Relaxed structures: P41212 SiO2(001) on Pbca HfO2(001)

2 cells of SiO2(001) on 1 of HfO2(001), with [100] along [100]; the film is strained by +1.7% and +0.6% in the plane and −0.7% along its normal. The learned potential PET-MAD placed the film on the substrate, for up to three pairs of terminations. DFT then relaxed up to 6 Å on each side of the interface, with the rest of the substrate held and the rest of the film rigid, and the same atoms of each slab alone.

The strained slab of P41212 SiO2(001) alone (44 O and 22 Si atoms), relaxed in r2SCAN+rVV10:
66
Lattice="5.037 0 0 0 9.9676 0 0 0 32" pbc="T T F"
O 3.843 4.202 7.244
O 0.179 2.052 8.401
Si 3.912 2.989 8.39
Si 3.92 5.357 8.449
O 2.713 1.93 8.524
O 0.206 6.261 8.501
O 2.721 6.404 8.617
Si 1.394 1.921 9.455
Si 1.401 6.664 9.507
O 3.922 4.15 9.573
O 1.318 8.174 10.043
O 1.436 3.227 10.364
O 1.298 0.683 10.466
O 1.403 5.782 10.85
Si 1.119 9.246 11.243
Si 1.137 4.328 11.471
O 4.692 9.155 11.915
O 4.669 4.248 11.987
O 2.179 9.093 12.468
O 2.109 4.106 12.726
Si 3.638 3.874 13.131
Si 3.638 8.858 13.131
O 3.829 2.336 13.578
O 3.829 7.32 13.578
O 3.964 4.826 14.394
O 3.964 9.81 14.394
Si 4.155 1.382 14.839
Si 4.155 6.366 14.839
O 0.648 1.605 15.3
O 0.648 6.589 15.3
O 3.166 1.713 16.071
O 3.166 6.696 16.071
Si 1.636 1.935 16.534
Si 1.636 6.919 16.534
O 1.446 3.475 16.979
O 1.446 8.459 16.979
O 1.309 0.985 17.797
O 1.309 5.968 17.797
Si 1.119 4.428 18.242
Si 1.119 9.412 18.242
O 4.627 4.204 18.704
O 4.627 9.188 18.704
O 2.109 4.098 19.473
O 2.109 9.081 19.473
Si 3.638 3.874 19.936
Si 3.638 8.858 19.936
O 3.829 2.336 20.384
O 3.829 7.32 20.384
O 3.969 4.824 21.203
O 3.969 9.807 21.203
Si 4.149 1.384 21.645
Si 4.149 6.368 21.645
O 0.642 1.611 22.109
O 0.642 6.595 22.109
O 3.16 1.691 22.882
O 3.16 6.674 22.882
Si 1.637 1.9 23.354
Si 1.637 6.884 23.354
O 1.478 3.438 23.829
O 1.478 8.421 23.829
O 1.242 0.907 24.569
O 1.242 5.89 24.569
Si 0.608 4.429 24.742
Si 0.608 9.413 24.742
O 4.38 4.071 25.488
O 4.38 9.055 25.488

The interface (28 Hf, 100 O and 22 Si atoms), relaxed in r2SCAN+rVV10:
150
Lattice="5.037 0 0 0 9.9676 0 0 0 50.4" pbc="T T F"
O 2.62 4.955 6.844
O 4.933 9.943 6.846
O 0.306 2.807 7.108
O 2.214 7.791 7.107
Hf 3.788 3.776 7.871
Hf 3.769 8.76 7.873
Hf 0.967 1.214 8.046
Hf 1.555 6.196 8.046
O 2.897 2.089 8.454
O 4.663 7.073 8.453
O 0.092 4.8 9.17
O 2.43 9.782 9.172
O 2.598 4.78 9.349
O 4.961 9.766 9.35
O 0.425 2.192 9.808
O 2.095 7.175 9.807
Hf 3.688 1.139 10.322
Hf 3.872 6.123 10.32
Hf 1.298 3.841 10.705
Hf 1.223 8.825 10.705
O 3.108 2.874 11.201
O 4.449 7.86 11.2
O 0.046 5.194 11.75
O 2.475 0.21 11.751
O 4.986 0.265 11.921
O 2.572 5.249 11.92
O 0.662 2.902 12.501
O 1.856 7.885 12.501
Hf 3.807 3.836 12.963
Hf 3.749 8.819 12.963
Hf 1.288 1.148 13.329
Hf 1.23 6.132 13.329
O 3.181 2.082 13.791
O 4.375 7.066 13.791
O 2.506 4.749 14.388
O 0.012 9.733 14.388
O 5.025 4.749 14.511
O 2.531 9.733 14.511
O 0.662 2.082 15.108
O 1.856 7.066 15.108
Hf 3.807 1.148 15.57
Hf 3.749 6.132 15.57
Hf 1.288 3.836 15.936
Hf 1.23 8.819 15.936
O 3.181 2.902 16.398
O 4.375 7.885 16.398
O 2.506 0.234 16.995
O 0.012 5.218 16.995
O 5.025 0.234 17.117
O 2.531 5.218 17.117
O 0.662 2.902 17.715
O 1.856 7.885 17.715
Hf 3.807 3.836 18.177
Hf 3.749 8.819 18.177
Hf 1.288 1.148 18.542
Hf 1.23 6.132 18.542
O 3.181 2.082 19.004
O 4.375 7.066 19.004
O 2.482 4.738 19.603
O 0.037 9.721 19.603
O 4.998 4.764 19.737
O 2.557 9.747 19.738
O 0.63 2.092 20.311
O 1.888 7.075 20.311
Hf 3.833 1.123 20.81
Hf 3.723 6.11 20.812
Hf 1.212 3.862 21.154
Hf 1.306 8.843 21.156
O 3.063 2.865 21.6
O 4.492 7.85 21.602
O 0.043 0.205 22.305
O 2.578 0.168 22.27
O 2.475 5.187 22.308
O 4.979 5.154 22.268
O 0.474 2.845 22.888
O 2.047 7.824 22.89
Hf 3.629 3.703 23.345
Hf 3.928 8.687 23.353
Hf 1.325 1.253 23.765
Hf 1.196 6.234 23.774
O 3.167 1.969 24.106
O 4.391 6.949 24.107
O 1.844 4.424 24.628
O 0.678 9.408 24.614
O 0.93 2.059 25.558
O 1.59 7.053 25.564
Si 1.128 3.607 25.869
Si 1.41 8.606 25.854
O 2.969 9.201 26.032
O 4.62 4.207 26.094
O 2.07 3.963 27.129
O 0.481 8.996 27.118
Si 3.657 3.909 27.417
Si 3.926 8.902 27.371
O 3.607 7.405 27.843
O 4.01 2.426 27.939
O 3.943 4.953 28.604
O 3.565 9.901 28.569
Si 3.526 1.441 29.125
Si 3.515 6.423 29.114
O 2.006 1.706 29.59
O 1.991 6.503 29.631
O 4.508 6.804 30.327
O 4.518 1.644 30.381
Si 1 1.95 30.829
Si 1 6.934 30.829
O 1.191 3.489 31.277
O 1.191 8.473 31.277
O 1.327 0.999 32.093
O 1.327 5.983 32.093
Si 1.517 4.443 32.538
Si 1.517 9.427 32.538
O 3.047 4.22 32.999
O 3.047 9.204 32.999
O 0.528 4.112 33.769
O 0.528 9.096 33.769
Si 4.035 3.89 34.233
Si 4.035 8.873 34.233
O 3.845 2.349 34.678
O 3.845 7.333 34.678
O 3.709 4.84 35.496
O 3.709 9.824 35.496
Si 3.519 1.397 35.94
Si 3.519 6.381 35.94
O 1.989 1.621 36.403
O 1.989 6.605 36.403
O 4.508 1.727 37.172
O 4.508 6.711 37.172
Si 1 1.95 37.635
Si 1 6.934 37.635
O 1.191 3.489 38.083
O 1.191 8.473 38.083
O 1.304 0.998 38.906
O 1.304 5.982 38.906
Si 1.495 4.441 39.35
Si 1.495 9.425 39.35
O 3.011 4.236 39.851
O 3.011 9.219 39.851
O 0.494 4.094 40.564
O 0.494 9.078 40.564
Si 4.008 3.925 41.076
Si 4.008 8.909 41.076
O 3.738 2.41 41.572
O 3.738 7.394 41.572
O 3.8 4.948 42.312
O 3.8 9.932 42.312
Si 4.445 1.403 42.615
Si 4.445 6.386 42.615
O 0.547 1.752 43.541
O 0.547 6.736 43.541

The strained slab of P41212 SiO2(001) alone (44 O and 22 Si atoms), relaxed in r2SCAN+rVV10:
66
Lattice="5.037 0 0 0 9.9676 0 0 0 33.6" pbc="T T F"
O 1.038 9.083 7.207
O 1.177 1.468 8.602
Si 1.391 9.66 8.56
O 4.688 3.799 8.942
Si 0.974 2.923 8.991
O 2.918 9.576 9.179
O 2.137 3.838 9.537
O 0.456 9.31 9.886
Si 3.621 3.781 10.189
Si 3.962 9.014 10.24
O 3.75 7.439 10.608
O 3.932 2.33 10.811
O 3.776 4.943 11.26
O 3.689 9.785 11.673
Si 3.524 6.456 11.847
Si 3.516 1.349 12.051
O 1.959 1.673 12.371
O 2.022 6.559 12.428
O 4.539 6.691 13.086
O 4.474 1.746 13.28
Si 1 1.947 13.635
Si 1 6.931 13.635
O 1.191 3.486 14.083
O 1.191 8.47 14.083
O 1.326 0.996 14.898
O 1.326 5.98 14.898
Si 1.517 4.44 15.344
Si 1.517 9.424 15.344
O 3.046 4.217 15.805
O 3.046 9.2 15.805
O 0.527 4.109 16.575
O 0.527 9.093 16.575
Si 4.035 3.887 17.038
Si 4.035 8.87 17.038
O 3.845 2.346 17.484
O 3.845 7.33 17.484
O 3.708 4.837 18.302
O 3.708 9.821 18.302
Si 3.518 1.394 18.746
Si 3.518 6.378 18.746
O 1.989 1.618 19.209
O 1.989 6.602 19.209
O 4.508 1.724 19.978
O 4.508 6.708 19.978
Si 1 1.947 20.441
Si 1 6.931 20.441
O 1.191 3.486 20.888
O 1.191 8.47 20.888
O 1.303 0.995 21.711
O 1.303 5.979 21.711
Si 1.494 4.438 22.156
Si 1.494 9.422 22.156
O 3.011 4.232 22.657
O 3.011 9.216 22.657
O 0.493 4.091 23.37
O 0.493 9.075 23.37
Si 4.007 3.922 23.881
Si 4.007 8.906 23.881
O 3.738 2.407 24.378
O 3.738 7.391 24.378
O 3.8 4.945 25.118
O 3.8 9.929 25.118
Si 4.445 1.4 25.421
Si 4.445 6.383 25.421
O 0.546 1.75 26.347
O 0.546 6.733 26.347
